Relaxed surfaces of Cd3TeSe2 (P3m1)

Miller indices refer to the conventional cell with roughly a = 4.4 Å, c = 10.8 Å. A slab's termination, or an adsorbate's site, needn't be the most stable one. Unless it was free, the lattice is the bulk crystal's, which may come from another functional.

A (11-20) slab (15 Cd, 10 Se and 5 Te atoms), relaxed in r2SCAN+rVV10:
30
Lattice="7.6413 0 0 0 10.8115 0 0 0 23.2034" pbc="T T F"
Te 7.556 2.861 6.73
Se 2.547 6.596 7.103
Se 5.101 10.021 7.15
Cd 2.225 4.081 7.572
Cd 7.369 0.303 7.776
Cd 4.834 7.551 7.836
Cd 6.527 3.76 9.178
Te 3.899 2.794 9.34
Cd 1.392 7.314 9.351
Cd 3.921 10.778 9.372
Se 6.517 6.41 9.454
Se 1.368 9.975 9.452
Te 0.038 2.825 11.602
Cd 2.651 3.868 11.602
Se 2.638 6.519 11.602
Cd 5.205 7.264 11.602
Se 5.166 9.938 11.602
Cd 0.059 10.807 11.602
Se 6.517 6.41 13.75
Se 1.368 9.975 13.751
Cd 3.921 10.778 13.832
Te 3.899 2.794 13.863
Cd 1.392 7.314 13.853
Cd 6.527 3.76 14.025
Cd 7.369 0.303 15.428
Cd 4.834 7.551 15.367
Cd 2.225 4.081 15.631
Se 2.547 6.596 16.1
Se 5.101 10.021 16.053
Te 7.556 2.861 16.474

A (01-14) slab (15 Cd, 10 Se and 5 Te atoms), relaxed in r2SCAN+rVV10 with the first 6 atoms held:
30
Lattice="4.4117 0 0 0 18.7202 0 0 0 23.459" pbc="T T F"
Cd 2.206 9.548 11.603
Se 0 14.188 11.659
Cd 2.206 15.691 11.74
Se 0 1.619 11.785
Te 0 7.875 11.763
Cd 2.206 3.129 11.856
Te 0 1.164 6.942
Se 0 7.949 7.183
Se 0 14.181 7.284
Cd 2.206 2.586 7.721
Cd 2.206 9.116 7.886
Cd 2.206 15.355 7.99
Cd 0 6.427 9.319
Cd 0 12.672 9.433
Cd 0 0.116 9.546
Te 2.206 4.691 9.49
Se 2.206 11.16 9.502
Se 2.206 17.334 9.679
Se 2.206 17.339 13.823
Te 2.206 11.114 13.94
Cd 0 0.101 13.979
Se 2.206 4.713 13.98
Cd 0 12.862 14.01
Cd 0 6.227 14.111
Cd 2.206 2.65 15.578
Cd 2.206 8.883 15.588
Cd 2.206 15.517 15.646
Se 0 1.458 16.232
Se 0 7.685 16.285
Te 0 14.157 16.504

A (01-13) slab (15 Cd, 10 Se and 5 Te atoms), relaxed in r2SCAN+rVV10 with the first 10 atoms held:
30
Lattice="4.4117 0 0 -2.2059 15.7564 0 0 0 26.7926" pbc="T T F"
Se 0 8.211 11.447
Cd 2.206 9.687 11.738
Se 0 14.284 12.433
Cd 0 0.012 12.715
Te 2.206 4.724 13.288
Cd 0 6.403 13.364
Se 2.206 10.99 14.069
Cd 0 12.467 14.359
Se 0 1.306 15.055
Cd 2.206 2.791 15.337
Se 0 8.846 7.189
Te 0 14.61 7.615
Cd 2.206 9.846 8.036
Cd 0 0.138 8.615
Se 2.206 5.482 8.722
Cd 0 6.888 8.994
Se 2.206 11.629 9.983
Cd 0 13.109 9.966
Cd 2.206 3.726 10.554
Te 0 1.957 10.68
Te 0 7.712 15.896
Cd 2.206 9.462 16.24
Se 0 13.806 16.661
Cd 2.206 15.245 16.971
Cd 0 5.351 17.205
Se 2.206 4.032 17.771
Cd 0 11.778 18.247
Cd 2.206 1.675 18.947
Te 2.206 10.315 18.921
Se 0 0.457 19.449

A (10-10) slab (24 Cd, 16 Se and 8 Te atoms), relaxed in r2SCAN+rVV10 with the first 20 atoms held:
48
Lattice="8.8234 0 0 0 10.8115 0 0 0 29.6626" pbc="T T F"
Cd 0 3.931 12.284
Cd 4.412 3.931 12.284
Se 0 6.565 12.284
Se 4.412 6.565 12.284
Cd 2.206 7.367 13.558
Cd 6.618 7.367 13.558
Se 2.206 10.015 13.558
Se 6.618 10.015 13.558
Cd 0 0.017 14.831
Cd 4.412 0.017 14.831
Te 0 2.834 14.831
Te 4.412 2.834 14.831
Cd 2.206 3.931 16.105
Cd 6.618 3.931 16.105
Se 2.206 6.565 16.105
Se 6.618 6.565 16.105
Cd 0 7.367 17.378
Cd 4.412 7.367 17.378
Se 0 10.015 17.378
Se 4.412 10.015 17.378
Te 0 3.1 6.79
Se 2.232 6.834 8.361
Se 6.591 6.834 8.361
Cd 0 1.073 8.504
Cd 1.774 4.368 8.591
Cd 7.05 4.368 8.591
Se 4.412 10.121 9.535
Cd 0 7.337 9.656
Cd 4.412 7.472 9.754
Se 0 10.011 10.132
Te 2.215 2.852 10.876
Te 6.608 2.852 10.876
Cd 2.441 10.769 11.051
Cd 6.383 10.769 11.051
Cd 2.187 0.047 18.679
Cd 6.636 0.047 18.679
Te 2.369 2.881 18.717
Te 6.455 2.881 18.717
Cd 0 3.973 19.451
Se 4.412 6.378 19.862
Se 0 6.547 19.938
Cd 2.32 7.766 20.519
Cd 6.504 7.766 20.519
Cd 4.412 3.727 20.583
Se 2.071 10.167 21.211
Se 6.752 10.167 21.211
Cd 4.412 0.406 21.827
Te 4.412 2.815 23.077
